Relaxed structures from a DFT study of the bcc Mo(110) / 7.1 Si atoms per nm² / bcc Mo(110) junction

They can include metastable forms and reference structures, such as a clean host or a free molecule. Learned potentials proposed many of the starting structures, and made any amorphous part.

The stack (84 Mo and 4 Si atoms), relaxed in r2SCAN under constraints:
88
Lattice="7.7178 0 0 2.5726 7.2764 0 0 0 36" pbc="T T F"
Mo 3.859 0 6.5
Mo 1.286 0.91 6.5
Mo 6.431 1.819 6.5
Mo 3.859 2.729 6.5
Mo 1.286 3.638 6.5
Mo 6.431 4.548 6.5
Mo 3.859 5.457 6.5
Mo 9.004 6.367 6.5
Mo 0 0 8.728
Mo 5.145 0.91 8.728
Mo 2.573 1.819 8.728
Mo 7.718 2.729 8.728
Mo 5.145 3.638 8.728
Mo 2.573 4.548 8.728
Mo 7.718 5.457 8.728
Mo 5.145 6.367 8.728
Mo 3.856 2.73 10.948
Mo 6.431 4.546 10.943
Mo 9.006 6.367 10.945
Mo 1.286 0.912 10.958
Mo 6.435 1.825 10.96
Mo 1.287 3.637 10.982
Mo 3.86 5.453 10.961
Mo 6.434 7.275 10.955
Mo 0.007 0.011 13.173
Mo 5.16 0.925 13.151
Mo 2.579 1.792 13.213
Mo 7.72 2.734 13.18
Mo 5.141 3.639 13.203
Mo 2.572 4.551 13.172
Mo 7.712 5.464 13.21
Mo 5.138 6.357 13.158
Si 6.45 7.257 15.32
Mo 1.295 0.941 15.423
Mo 6.42 1.776 15.406
Mo 3.86 2.743 15.369
Mo 1.307 3.619 15.42
Mo 6.427 4.545 15.373
Mo 3.864 5.525 15.402
Mo 9.001 6.36 15.354
Mo 5.096 0.953 17.548
Mo 7.673 5.523 17.531
Si 7.611 -0.001 17.561
Si 2.596 1.958 17.599
Mo 7.681 2.772 17.589
Mo 5.104 3.672 17.56
Mo 2.544 4.6 17.558
Mo 5.134 6.42 17.572
Mo 3.786 0.092 19.702
Mo 1.244 0.956 19.728
Mo 6.417 1.828 19.713
Mo 8.98 3.657 19.706
Si 6.39 4.597 19.732
Mo 3.802 5.545 19.705
Mo 3.859 2.807 19.767
Mo 8.925 6.391 19.755
Mo 7.681 0.054 21.94
Mo 5.107 0.959 21.945
Mo 2.527 1.868 21.943
Mo 7.662 2.807 21.913
Mo 5.099 3.681 21.942
Mo 2.535 4.602 21.946
Mo 7.682 5.518 21.936
Mo 5.123 6.397 21.911
Mo 1.248 0.961 24.142
Mo 3.815 0.054 24.16
Mo 6.394 1.868 24.159
Mo 3.823 2.783 24.16
Mo 8.964 3.688 24.155
Mo 6.392 4.6 24.179
Mo 3.816 5.509 24.157
Mo 8.961 6.417 24.16
Mo 7.678 0.052 26.388
Mo 5.105 0.961 26.388
Mo 2.533 1.871 26.388
Mo 7.678 2.78 26.388
Mo 5.105 3.69 26.388
Mo 2.533 4.6 26.388
Mo 7.678 5.509 26.388
Mo 5.105 6.419 26.388
Mo 3.819 0.052 28.616
Mo 1.247 0.961 28.616
Mo 6.392 1.871 28.616
Mo 3.819 2.78 28.616
Mo 8.964 3.69 28.616
Mo 6.392 4.6 28.616
Mo 3.819 5.509 28.616
Mo 8.964 6.419 28.616

The stack (76 Mo and 4 Si atoms), relaxed in r2SCAN under constraints:
80
Lattice="7.7178 0 0 2.5726 7.2764 0 0 0 36" pbc="T T F"
Mo 3.859 0 6.5
Mo 1.286 0.91 6.5
Mo 6.431 1.819 6.5
Mo 3.859 2.729 6.5
Mo 1.286 3.638 6.5
Mo 6.431 4.548 6.5
Mo 3.859 5.457 6.5
Mo 9.004 6.367 6.5
Mo 0 0 8.728
Mo 5.145 0.91 8.728
Mo 2.573 1.819 8.728
Mo 7.718 2.729 8.728
Mo 5.145 3.638 8.728
Mo 2.573 4.548 8.728
Mo 7.718 5.457 8.728
Mo 5.145 6.367 8.728
Mo 9.005 6.37 10.95
Mo 6.431 7.273 10.95
Mo 1.282 0.909 10.951
Mo 6.429 1.82 10.954
Mo 3.856 2.736 10.971
Mo 1.289 3.63 10.971
Mo 6.434 4.547 10.954
Mo 3.863 5.458 10.951
Mo 0.014 0 13.178
Mo 5.159 0.897 13.189
Mo 2.598 1.801 13.182
Mo 7.713 2.73 13.158
Mo 5.15 3.637 13.158
Mo 2.547 4.566 13.182
Mo 7.704 5.47 13.189
Mo 5.131 6.367 13.178
Si 3.794 0.029 15.364
Mo 1.246 0.925 15.372
Mo 6.391 1.829 15.377
Mo 3.833 2.743 15.357
Mo 1.312 3.624 15.357
Mo 6.472 4.538 15.377
Mo 3.9 5.442 15.372
Si 9.069 6.338 15.364
Mo 5.185 0.899 17.513
Mo 2.613 1.804 17.518
Si 7.783 2.7 17.526
Si 5.08 3.667 17.526
Mo 2.532 4.563 17.518
Mo 7.678 5.468 17.513
Mo 5.12 6.381 17.533
Mo 2.598 7.262 17.533
Mo 1.261 0.927 19.708
Mo 6.417 1.832 19.701
Mo 3.845 2.729 19.712
Mo 1.3 3.638 19.712
Mo 6.446 4.535 19.701
Mo 3.884 5.439 19.708
Mo 8.999 6.368 19.732
Mo 6.437 7.275 19.732
Mo 5.147 0.908 21.936
Mo 2.577 1.82 21.94
Mo 7.718 2.732 21.94
Mo 5.145 3.635 21.94
Mo 2.568 4.547 21.94
Mo 7.716 5.458 21.936
Mo 5.142 6.375 21.919
Mo 2.576 7.269 21.919
Mo 3.859 0 24.162
Mo 1.286 0.91 24.162
Mo 6.431 1.819 24.162
Mo 3.859 2.729 24.162
Mo 1.286 3.638 24.162
Mo 6.431 4.548 24.162
Mo 3.859 5.457 24.162
Mo 9.004 6.367 24.162
Mo 0 0 26.39
Mo 5.145 0.91 26.39
Mo 2.572 1.819 26.39
Mo 7.718 2.729 26.39
Mo 5.145 3.638 26.39
Mo 2.572 4.548 26.39
Mo 7.718 5.457 26.39
Mo 5.145 6.367 26.39

The stack (76 Mo and 4 Si atoms), relaxed in r2SCAN under constraints:
80
Lattice="7.7178 0 0 2.5726 7.2764 0 0 0 36" pbc="T T F"
Mo 3.859 0 6.5
Mo 1.286 0.91 6.5
Mo 6.431 1.819 6.5
Mo 3.859 2.729 6.5
Mo 1.286 3.638 6.5
Mo 6.431 4.548 6.5
Mo 3.859 5.457 6.5
Mo 9.004 6.367 6.5
Mo 0 0 8.728
Mo 5.145 0.91 8.728
Mo 2.573 1.819 8.728
Mo 7.718 2.729 8.728
Mo 5.145 3.638 8.728
Mo 2.573 4.548 8.728
Mo 7.718 5.457 8.728
Mo 5.145 6.367 8.728
Mo 3.859 2.726 10.945
Mo 6.432 4.548 10.948
Mo 9.007 6.365 10.944
Mo 3.857 0.006 10.964
Mo 1.293 0.901 10.971
Mo 6.441 1.826 10.954
Mo 8.994 3.631 10.955
Mo 3.854 5.461 10.964
Mo 5.143 0.885 13.144
Mo 2.595 4.544 13.145
Mo 7.696 0.026 13.183
Mo 2.554 1.847 13.184
Mo 7.714 2.735 13.221
Mo 5.156 3.626 13.179
Mo 7.726 5.445 13.177
Mo 5.161 6.347 13.181
Si 6.377 1.631 15.342
Mo 3.924 2.731 15.345
Si 1.481 3.627 15.341
Si 6.394 4.602 15.299
Mo 8.979 6.307 15.348
Mo 3.827 0.01 15.353
Mo 1.29 0.905 15.369
Mo 3.86 5.488 15.354
Mo 7.678 2.781 17.432
Mo 7.665 0.062 17.489
Mo 5.097 0.903 17.535
Mo 2.532 1.889 17.488
Mo 5.149 3.66 17.493
Mo 2.595 4.589 17.534
Mo 7.695 5.462 17.493
Si 5.093 6.44 17.559
Mo 3.847 0.052 19.722
Mo 1.275 0.926 19.677
Mo 6.418 1.86 19.705
Mo 3.837 2.762 19.72
Mo 8.97 3.664 19.704
Mo 6.386 4.609 19.669
Mo 3.816 5.484 19.722
Mo 8.978 6.397 19.721
Mo 7.691 0.04 21.933
Mo 5.12 0.945 21.93
Mo 2.542 1.858 21.933
Mo 7.691 2.766 21.905
Mo 5.122 3.67 21.929
Mo 2.546 4.584 21.93
Mo 7.693 5.489 21.928
Mo 5.119 6.403 21.947
Mo 3.834 0.035 24.158
Mo 1.261 0.945 24.158
Mo 6.406 1.854 24.158
Mo 3.834 2.764 24.158
Mo 8.979 3.673 24.158
Mo 6.406 4.583 24.158
Mo 3.834 5.493 24.158
Mo 8.979 6.402 24.158
Mo 7.692 0.035 26.386
Mo 5.12 0.945 26.386
Mo 2.547 1.854 26.386
Mo 7.692 2.764 26.386
Mo 5.12 3.673 26.386
Mo 2.547 4.583 26.386
Mo 7.692 5.493 26.386
Mo 5.12 6.402 26.386

The stack (77 Mo and 4 Si atoms), relaxed in r2SCAN under constraints:
81
Lattice="7.7178 0 0 2.5726 7.2764 0 0 0 36" pbc="T T F"
Mo 3.859 0 6.5
Mo 1.286 0.91 6.5
Mo 6.431 1.819 6.5
Mo 3.859 2.729 6.5
Mo 1.286 3.638 6.5
Mo 6.431 4.548 6.5
Mo 3.859 5.457 6.5
Mo 9.004 6.367 6.5
Mo 0 0 8.728
Mo 5.145 0.91 8.728
Mo 2.573 1.819 8.728
Mo 7.718 2.729 8.728
Mo 5.145 3.638 8.728
Mo 2.573 4.548 8.728
Mo 7.718 5.457 8.728
Mo 5.145 6.367 8.728
Mo 6.436 4.543 10.931
Mo 3.851 0.009 10.954
Mo 1.283 0.915 10.981
Mo 6.437 1.814 10.952
Mo 3.848 2.718 10.959
Mo 1.288 3.63 10.952
Mo 3.851 5.467 10.953
Mo 9.02 6.372 10.958
Mo 5.092 3.594 13.094
Mo 7.776 5.494 13.095
Mo 7.704 0.013 13.221
Mo 5.157 0.902 13.223
Mo 2.564 1.836 13.221
Mo 7.721 2.726 13.238
Mo 2.577 4.536 13.226
Mo 5.145 6.37 13.178
Si 6.428 4.553 14.884
Mo 3.879 5.496 15.376
Mo 6.39 7.272 15.377
Mo 1.297 0.894 15.46
Mo 6.438 1.866 15.509
Mo 3.952 2.715 15.493
Mo 8.959 3.649 15.509
Mo 8.985 6.276 15.492
Mo 6.22 4.847 17.174
Mo 5.135 0.468 17.722
Mo 2.66 1.816 17.694
Mo 2.992 4.41 17.723
Si 4.918 6.69 17.656
Mo 2.548 7.193 17.693
Mo 7.836 2.561 17.814
Si 5.172 2.905 17.964
Si 8.401 5.188 17.963
Mo 4.095 5.266 19.914
Mo 6.535 6.988 19.913
Mo 1.444 0.687 19.964
Mo 6.56 1.592 19.997
Mo 1.456 3.439 19.996
Mo 6.631 4.263 20.004
Mo 3.972 2.444 20.061
Mo 9.234 6.166 20.061
Mo 5.307 0.662 22.214
Mo 2.732 1.57 22.209
Mo 7.892 2.483 22.22
Mo 5.309 3.407 22.212
Mo 2.754 4.312 22.213
Mo 7.878 5.224 22.211
Mo 5.319 6.123 22.207
Mo 2.751 7.041 22.209
Mo 1.455 0.67 24.437
Mo 6.6 1.58 24.437
Mo 4.027 2.489 24.437
Mo 1.455 3.399 24.437
Mo 6.6 4.308 24.437
Mo 4.027 5.218 24.437
Mo 9.172 6.128 24.437
Mo 6.6 7.037 24.437
Mo 5.314 0.67 26.665
Mo 2.741 1.58 26.665
Mo 7.886 2.489 26.665
Mo 5.314 3.399 26.665
Mo 2.741 4.308 26.665
Mo 7.886 5.218 26.665
Mo 5.314 6.128 26.665
Mo 2.741 7.037 26.665

The stack (85 Mo and 4 Si atoms), relaxed in r2SCAN under constraints:
89
Lattice="7.7178 0 0 2.5726 7.2764 0 0 0 36" pbc="T T F"
Mo 3.859 0 6.5
Mo 1.286 0.91 6.5
Mo 6.431 1.819 6.5
Mo 3.859 2.729 6.5
Mo 1.286 3.638 6.5
Mo 6.431 4.548 6.5
Mo 3.859 5.457 6.5
Mo 9.004 6.367 6.5
Mo 0 0 8.728
Mo 5.145 0.91 8.728
Mo 2.573 1.819 8.728
Mo 7.718 2.729 8.728
Mo 5.145 3.638 8.728
Mo 2.573 4.548 8.728
Mo 7.718 5.457 8.728
Mo 5.145 6.367 8.728
Mo 6.436 7.272 10.931
Mo 1.278 0.919 10.954
Mo 6.447 1.824 10.957
Mo 3.851 2.738 10.955
Mo 9.001 3.643 10.981
Mo 6.438 4.542 10.953
Mo 3.848 5.447 10.959
Mo 9.005 6.359 10.953
Mo 5.203 0.947 13.095
Mo 5.092 6.323 13.094
Mo 2.574 1.821 13.177
Mo 7.705 2.742 13.222
Mo 5.157 3.631 13.222
Mo 2.564 4.564 13.222
Mo 7.72 5.456 13.237
Mo 2.577 7.265 13.225
Si 3.856 0.004 14.885
Mo 1.306 0.947 15.377
Mo 3.818 2.723 15.377
Mo 6.413 1.728 15.492
Mo 1.298 3.623 15.458
Mo 6.437 4.593 15.51
Mo 3.952 5.444 15.493
Mo 8.96 6.376 15.509
Mo 3.646 0.302 17.174
Si 2.346 2.142 17.661
Mo 7.693 2.646 17.695
Mo 5.136 3.2 17.72
Mo 2.659 4.545 17.694
Mo 2.99 7.141 17.721
Mo 7.834 5.292 17.811
Si 5.827 0.643 17.966
Si 5.17 5.637 17.967
Mo 1.522 0.715 19.912
Mo 3.965 2.441 19.909
Mo 1.443 3.417 19.958
Mo 6.56 4.321 19.996
Mo 9.175 6.168 19.995
Mo 6.629 6.994 20.007
Mo 6.661 1.618 20.06
Mo 3.973 5.173 20.059
Mo 5.305 0.676 22.206
Mo 2.743 1.579 22.2
Mo 7.897 2.494 22.205
Mo 5.308 3.391 22.213
Mo 2.731 4.3 22.204
Mo 7.892 5.213 22.218
Mo 5.31 6.137 22.208
Mo 2.754 7.04 22.213
Mo 1.458 0.674 24.431
Mo 6.603 1.582 24.439
Mo 4.023 2.488 24.43
Mo 1.453 3.402 24.444
Mo 6.599 4.313 24.433
Mo 4.024 5.217 24.438
Mo 9.169 6.132 24.433
Mo 6.602 7.035 24.436
Mo 5.313 0.672 26.664
Mo 2.74 1.581 26.664
Mo 7.886 2.491 26.664
Mo 5.313 3.401 26.664
Mo 2.74 4.31 26.664
Mo 7.886 5.22 26.664
Mo 5.313 6.129 26.664
Mo 2.74 7.039 26.664
Mo 1.454 0.672 28.892
Mo 6.599 1.581 28.892
Mo 4.027 2.491 28.892
Mo 1.454 3.401 28.892
Mo 6.599 4.31 28.892
Mo 4.027 5.22 28.892
Mo 9.172 6.129 28.892
Mo 6.599 7.039 28.892

One of the parted halves (38 Mo and 2 Si atoms), relaxed in r2SCAN with the first 16 atoms held:
40
Lattice="7.7178 0 0 2.5726 7.2764 0 0 0 36" pbc="T T F"
Mo 3.859 0 6.5
Mo 1.286 0.91 6.5
Mo 6.431 1.819 6.5
Mo 3.859 2.729 6.5
Mo 1.286 3.638 6.5
Mo 6.431 4.548 6.5
Mo 3.859 5.457 6.5
Mo 9.004 6.367 6.5
Mo 0 0 8.728
Mo 5.145 0.91 8.728
Mo 2.573 1.819 8.728
Mo 7.718 2.729 8.728
Mo 5.145 3.638 8.728
Mo 2.573 4.548 8.728
Mo 7.718 5.457 8.728
Mo 5.145 6.367 8.728
Mo 3.857 0.003 10.933
Mo 6.432 4.544 10.933
Mo 1.28 0.918 10.969
Mo 6.434 1.811 10.953
Mo 3.855 2.737 10.953
Mo 1.292 3.629 10.969
Mo 3.852 5.465 10.956
Mo 9.01 6.359 10.956
Mo 5.149 0.919 13.163
Mo 2.596 1.793 13.217
Mo 7.692 2.754 13.217
Mo 5.138 3.629 13.163
Mo 2.576 4.552 13.219
Mo 7.714 5.487 13.181
Mo 5.146 6.337 13.181
Mo 10.284 7.272 13.219
Si 3.828 0.083 15.319
Mo 1.311 0.947 15.292
Mo 6.39 1.762 15.314
Mo 3.897 2.785 15.314
Mo 8.977 3.601 15.292
Si 6.46 4.465 15.319
Mo 3.915 5.483 15.302
Mo 8.944 6.341 15.302

One of the parted halves (46 Mo and 2 Si atoms), relaxed in r2SCAN with the first 16 atoms held:
48
Lattice="7.7178 0 0 2.5726 7.2764 0 0 0 36" pbc="T T F"
Mo 7.678 0.052 26.388
Mo 5.105 0.961 26.388
Mo 2.533 1.871 26.388
Mo 7.678 2.78 26.388
Mo 5.105 3.69 26.388
Mo 2.533 4.6 26.388
Mo 7.678 5.509 26.388
Mo 5.105 6.419 26.388
Mo 3.819 0.052 28.616
Mo 1.247 0.961 28.616
Mo 6.392 1.871 28.616
Mo 3.819 2.78 28.616
Mo 8.964 3.69 28.616
Mo 6.392 4.6 28.616
Mo 3.819 5.509 28.616
Mo 8.964 6.419 28.616
Mo 5.103 0.961 17.583
Si 2.663 1.964 17.588
Mo 7.744 2.683 17.589
Mo 5.089 3.685 17.6
Mo 2.532 4.6 17.58
Mo 7.69 5.513 17.601
Mo 5.036 6.518 17.59
Si 10.116 7.236 17.587
Mo 6.391 4.599 19.645
Mo 3.786 0.09 19.661
Mo 6.422 1.831 19.66
Mo 3.854 2.808 19.744
Mo 8.99 3.647 19.664
Mo 3.791 5.552 19.665
Mo 8.928 6.391 19.744
Mo 1.246 0.961 19.752
Mo 7.68 0.055 21.942
Mo 5.104 0.961 21.941
Mo 2.529 1.867 21.943
Mo 7.668 2.793 21.932
Mo 5.113 3.694 21.913
Mo 2.532 4.599 21.943
Mo 7.669 5.504 21.913
Mo 5.114 6.405 21.932
Mo 3.819 0.05 24.154
Mo 1.247 0.962 24.157
Mo 6.39 1.872 24.153
Mo 3.823 2.782 24.17
Mo 8.963 3.691 24.152
Mo 6.392 4.6 24.18
Mo 3.819 5.507 24.152
Mo 8.961 6.417 24.17

One of the parted halves (45 Mo and 3 Si atoms), relaxed in r2SCAN with the first 16 atoms held:
48
Lattice="7.7178 0 0 2.5726 7.2764 0 0 0 36" pbc="T T F"
Mo 7.678 0.052 26.388
Mo 5.105 0.961 26.388
Mo 2.533 1.871 26.388
Mo 7.678 2.78 26.388
Mo 5.105 3.69 26.388
Mo 2.533 4.6 26.388
Mo 7.678 5.509 26.388
Mo 5.105 6.419 26.388
Mo 3.819 0.052 28.616
Mo 1.247 0.961 28.616
Mo 6.392 1.871 28.616
Mo 3.819 2.78 28.616
Mo 8.964 3.69 28.616
Mo 6.392 4.6 28.616
Mo 3.819 5.509 28.616
Mo 8.964 6.419 28.616
Mo 5.106 0.962 17.581
Si 2.667 1.966 17.595
Mo 7.744 2.688 17.644
Mo 5.082 3.672 17.647
Mo 2.534 4.6 17.584
Mo 7.703 5.529 17.647
Mo 5.042 6.51 17.644
Si 10.118 7.234 17.595
Mo 3.779 0.108 19.679
Mo 6.433 1.816 19.679
Mo 3.886 2.827 19.749
Mo 1.285 3.634 19.68
Si 6.393 4.6 19.714
Mo 3.782 5.567 19.679
Mo 8.9 6.374 19.75
Mo 1.247 0.962 19.75
Mo 5.106 0.962 21.943
Mo 7.666 2.799 21.913
Mo 5.111 3.692 21.945
Mo 2.533 4.6 21.944
Mo 7.673 5.508 21.945
Mo 5.118 6.401 21.913
Mo 7.682 0.055 21.956
Mo 2.53 1.869 21.956
Mo 1.247 0.962 24.138
Mo 3.819 0.054 24.16
Mo 6.393 1.87 24.16
Mo 3.823 2.783 24.161
Mo 8.966 3.69 24.159
Mo 6.392 4.6 24.18
Mo 3.819 5.51 24.159
Mo 8.961 6.417 24.161

One of the parted halves (45 Mo and 3 Si atoms), relaxed in r2SCAN with the first 16 atoms held:
48
Lattice="7.7178 0 0 2.5726 7.2764 0 0 0 36" pbc="T T F"
Mo 3.859 0 6.5
Mo 1.286 0.91 6.5
Mo 6.431 1.819 6.5
Mo 3.859 2.729 6.5
Mo 1.286 3.638 6.5
Mo 6.431 4.548 6.5
Mo 3.859 5.457 6.5
Mo 9.004 6.367 6.5
Mo 0 0 8.728
Mo 5.145 0.91 8.728
Mo 2.573 1.819 8.728
Mo 7.718 2.729 8.728
Mo 5.145 3.638 8.728
Mo 2.573 4.548 8.728
Mo 7.718 5.457 8.728
Mo 5.145 6.367 8.728
Mo 3.858 2.731 10.948
Mo 6.431 4.545 10.938
Mo 9.002 6.365 10.944
Mo 3.862 0.002 10.958
Mo 1.284 0.912 10.959
Mo 6.438 1.823 10.955
Mo 1.289 3.636 10.981
Mo 3.859 5.454 10.959
Mo 5.159 0.925 13.15
Mo 0.002 0.008 13.167
Mo 2.58 1.794 13.207
Mo 7.717 2.744 13.185
Mo 5.148 3.64 13.196
Mo 2.571 4.542 13.164
Mo 7.707 5.451 13.203
Mo 5.142 6.356 13.153
Si 3.877 0.023 15.312
Mo 8.977 6.351 15.341
Mo 1.32 0.91 15.395
Mo 3.877 2.752 15.377
Mo 6.403 4.557 15.443
Mo 3.835 5.505 15.411
Mo 6.443 1.784 15.451
Mo 1.305 3.599 15.46
Mo 7.67 5.545 17.42
Mo 5.025 6.593 17.428
Mo 5.036 0.955 17.476
Mo 7.697 2.708 17.528
Mo 5.096 3.659 17.522
Mo 2.563 4.641 17.523
Si 10.06 7.274 17.529
Si 2.623 2.055 17.567

One of the parted halves (45 Mo and 3 Si atoms), relaxed in r2SCAN with the first 16 atoms held:
48
Lattice="7.7178 0 0 2.5726 7.2764 0 0 0 36" pbc="T T F"
Mo 3.859 0 6.5
Mo 1.286 0.91 6.5
Mo 6.431 1.819 6.5
Mo 3.859 2.729 6.5
Mo 1.286 3.638 6.5
Mo 6.431 4.548 6.5
Mo 3.859 5.457 6.5
Mo 9.004 6.367 6.5
Mo 0 0 8.728
Mo 5.145 0.91 8.728
Mo 2.573 1.819 8.728
Mo 7.718 2.729 8.728
Mo 5.145 3.638 8.728
Mo 2.573 4.548 8.728
Mo 7.718 5.457 8.728
Mo 5.145 6.367 8.728
Mo 1.289 3.639 10.939
Mo 3.857 5.457 10.939
Mo 1.286 0.909 10.959
Mo 6.437 1.823 10.952
Mo 3.859 2.729 10.968
Mo 6.431 4.548 10.961
Mo 9.004 6.367 10.968
Mo 6.427 7.273 10.952
Mo 5.146 0.91 13.179
Mo 2.57 1.827 13.18
Mo 7.723 2.731 13.19
Mo 5.138 3.644 13.178
Mo 2.573 4.548 13.195
Mo 7.724 5.452 13.178
Mo 5.141 6.366 13.19
Mo 2.575 7.269 13.179
Mo 6.46 1.84 15.358
Mo 1.328 3.67 15.395
Mo 3.817 5.426 15.395
Mo 6.403 7.255 15.358
Mo 1.287 0.91 15.473
Mo 3.902 2.668 15.47
Mo 6.431 4.548 15.47
Mo 8.962 6.428 15.468
Si 5.146 0.912 17.418
Mo 7.667 0.118 17.523
Mo 2.623 1.703 17.523
Si 7.919 2.871 17.544
Mo 5.24 3.552 17.524
Mo 2.572 4.55 17.497
Mo 7.625 5.546 17.524
Si 4.945 6.227 17.543

One of the parted halves (39 Mo and 1 Si atoms), relaxed in r2SCAN with the first 16 atoms held:
40
Lattice="7.7178 0 0 2.5726 7.2764 0 0 0 36" pbc="T T F"
Mo 7.678 0.052 26.388
Mo 5.105 0.961 26.388
Mo 2.533 1.871 26.388
Mo 7.678 2.78 26.388
Mo 5.105 3.69 26.388
Mo 2.533 4.6 26.388
Mo 7.678 5.509 26.388
Mo 5.105 6.419 26.388
Mo 3.819 0.052 28.616
Mo 1.247 0.961 28.616
Mo 6.392 1.871 28.616
Mo 3.819 2.78 28.616
Mo 8.964 3.69 28.616
Mo 6.392 4.6 28.616
Mo 3.819 5.509 28.616
Mo 8.964 6.419 28.616
Mo 3.798 0.051 19.815
Mo 1.246 0.962 19.823
Mo 6.413 1.87 19.815
Mo 3.855 2.802 19.788
Mo 8.948 3.668 19.815
Si 6.391 4.598 19.784
Mo 3.833 5.529 19.817
Mo 8.928 6.396 19.787
Mo 7.673 0.049 21.911
Mo 5.105 0.961 21.911
Mo 2.537 1.873 21.911
Mo 7.658 2.809 21.905
Mo 2.532 4.599 21.908
Mo 5.125 6.389 21.905
Mo 5.091 3.677 21.957
Mo 7.693 5.521 21.957
Mo 1.247 0.961 24.138
Mo 3.817 0.058 24.166
Mo 6.393 1.864 24.166
Mo 3.819 2.781 24.158
Mo 8.969 3.687 24.166
Mo 6.392 4.599 24.178
Mo 3.813 5.511 24.166
Mo 8.965 6.418 24.157

One of the parted halves (39 Mo and 1 Si atoms), relaxed in r2SCAN with the first 16 atoms held:
40
Lattice="7.7178 0 0 2.5726 7.2764 0 0 0 36" pbc="T T F"
Mo 3.859 0 6.5
Mo 1.286 0.91 6.5
Mo 6.431 1.819 6.5
Mo 3.859 2.729 6.5
Mo 1.286 3.638 6.5
Mo 6.431 4.548 6.5
Mo 3.859 5.457 6.5
Mo 9.004 6.367 6.5
Mo 0 0 8.728
Mo 5.145 0.91 8.728
Mo 2.573 1.819 8.728
Mo 7.718 2.729 8.728
Mo 5.145 3.638 8.728
Mo 2.573 4.548 8.728
Mo 7.718 5.457 8.728
Mo 5.145 6.367 8.728
Mo 3.861 0.001 10.938
Mo 1.281 0.911 10.95
Mo 3.857 2.734 10.95
Mo 6.433 1.819 10.959
Mo 1.288 3.639 10.978
Mo 6.433 4.54 10.951
Mo 3.86 5.458 10.959
Mo 9.009 6.363 10.951
Mo 5.161 0.921 13.16
Mo 2.593 1.79 13.211
Mo 7.716 2.726 13.205
Mo 5.147 3.637 13.205
Mo 2.58 4.55 13.205
Mo 7.699 5.487 13.212
Mo 5.132 6.355 13.159
Mo 2.574 7.275 13.209
Mo 1.304 0.931 15.3
Mo 6.397 1.796 15.33
Mo 3.84 2.726 15.302
Mo 1.289 3.636 15.294
Mo 6.455 4.543 15.301
Mo 3.897 5.478 15.329
Mo 8.994 6.344 15.301
Si 6.435 7.272 15.333

One of the parted halves (45 Mo and 3 Si atoms), relaxed in r2SCAN with the first 16 atoms held:
48
Lattice="7.7178 0 0 2.5726 7.2764 0 0 0 36" pbc="T T F"
Mo 7.678 0.052 26.388
Mo 5.105 0.961 26.388
Mo 2.533 1.871 26.388
Mo 7.678 2.78 26.388
Mo 5.105 3.69 26.388
Mo 2.533 4.6 26.388
Mo 7.678 5.509 26.388
Mo 5.105 6.419 26.388
Mo 3.819 0.052 28.616
Mo 1.247 0.961 28.616
Mo 6.392 1.871 28.616
Mo 3.819 2.78 28.616
Mo 8.964 3.69 28.616
Mo 6.392 4.6 28.616
Mo 3.819 5.509 28.616
Mo 8.964 6.419 28.616
Mo 5.053 1.075 17.591
Mo 7.729 2.667 17.592
Si 5.305 3.828 17.573
Mo 2.628 4.512 17.592
Mo 7.677 5.511 17.618
Mo 5.015 6.505 17.591
Si 10.054 7.189 17.572
Si 2.531 1.87 17.698
Mo 3.778 0.112 19.648
Mo 6.392 1.872 19.641
Mo 1.289 3.63 19.646
Mo 3.819 5.509 19.646
Mo 6.433 4.632 19.72
Mo 8.923 6.388 19.72
Mo 1.218 0.94 19.758
Mo 3.848 2.801 19.758
Mo 7.673 0.05 21.926
Mo 5.108 0.954 21.937
Mo 2.533 1.871 21.936
Mo 7.676 2.788 21.936
Mo 5.11 3.691 21.925
Mo 2.526 4.605 21.938
Mo 7.678 5.509 21.921
Mo 5.112 6.414 21.938
Mo 3.819 0.052 24.148
Mo 8.965 3.69 24.148
Mo 1.241 0.958 24.164
Mo 6.392 1.871 24.156
Mo 3.824 2.783 24.164
Mo 6.393 4.6 24.177
Mo 3.819 5.509 24.155
Mo 8.962 6.417 24.177

One of the parted halves (38 Mo and 2 Si atoms), relaxed in r2SCAN with the first 16 atoms held:
40
Lattice="7.7178 0 0 2.5726 7.2764 0 0 0 36" pbc="T T F"
Mo 3.859 0 6.5
Mo 1.286 0.91 6.5
Mo 6.431 1.819 6.5
Mo 3.859 2.729 6.5
Mo 1.286 3.638 6.5
Mo 6.431 4.548 6.5
Mo 3.859 5.457 6.5
Mo 9.004 6.367 6.5
Mo 0 0 8.728
Mo 5.145 0.91 8.728
Mo 2.573 1.819 8.728
Mo 7.718 2.729 8.728
Mo 5.145 3.638 8.728
Mo 2.573 4.548 8.728
Mo 7.718 5.457 8.728
Mo 5.145 6.367 8.728
Mo 3.857 0.004 10.933
Mo 6.433 4.544 10.933
Mo 1.28 0.919 10.969
Mo 6.435 1.81 10.952
Mo 3.856 2.737 10.953
Mo 1.293 3.629 10.969
Mo 3.852 5.465 10.956
Mo 9.011 6.359 10.956
Mo 5.15 0.918 13.162
Mo 2.597 1.793 13.217
Mo 7.694 2.754 13.217
Mo 5.141 3.629 13.163
Mo 2.578 4.552 13.219
Mo 7.715 5.487 13.18
Mo 5.148 6.337 13.181
Mo 10.286 7.272 13.219
Si 3.829 0.086 15.32
Mo 1.311 0.945 15.292
Mo 6.393 1.762 15.313
Mo 3.899 2.785 15.313
Mo 8.98 3.602 15.292
Si 6.462 4.461 15.32
Mo 3.92 5.484 15.301
Mo 8.944 6.34 15.301
